Relaxed structures: TiF2Cl2

In TiF2Cl2, a fraction x of the Cl atoms was replaced by Br. Every composition used one cell of 15 atoms with 6 of these sites, and the atoms and the lattice relaxed.

TiF2Cl2 (Cmmm), relaxed in PBE+D3(BJ):
{"group": "Cmmm", "cell": {"a": 3.906, "b": 15.118, "c": 3.903}, "sites": [["Cl", "4j", 0, 0.3521, 0.5], ["F", "2b", 0, 0.5, 0], ["F", "2d", 0, 0, 0.5], ["Ti", "2c", 0, 0.5, 0.5]]}

Ti3F6Br2Cl4 (C2/m), unstable to distortion according to a learned potential, relaxed in PBE+D3(BJ):
{"group": "C2/m", "cell": {"a": 8.727, "b": 15.495, "c": 5.521, "beta": 108.38}, "sites": [["Br", "4g", 0, 0.1546, 0], ["Cl", "8j", 0.1674, 0.3555, 0.3365], ["F", "2b", 0, 0.5, 0], ["F", "2d", 0, 0.5, 0.5], ["F", "4i", 0.166, 0, 0.3346], ["F", "4i", 0.168, 0, 0.8349], ["Ti", "2a", 0, 0, 0], ["Ti", "4i", 0.1669, 0.5, 0.3335]]}

TiF2Br2 (Cmmm), relaxed in PBE+D3(BJ):
{"group": "Cmmm", "cell": {"a": 3.906, "b": 16.153, "c": 3.902}, "sites": [["Br", "4j", 0, 0.3512, 0.5], ["F", "2b", 0, 0.5, 0], ["F", "2d", 0, 0, 0.5], ["Ti", "2c", 0, 0.5, 0.5]]}
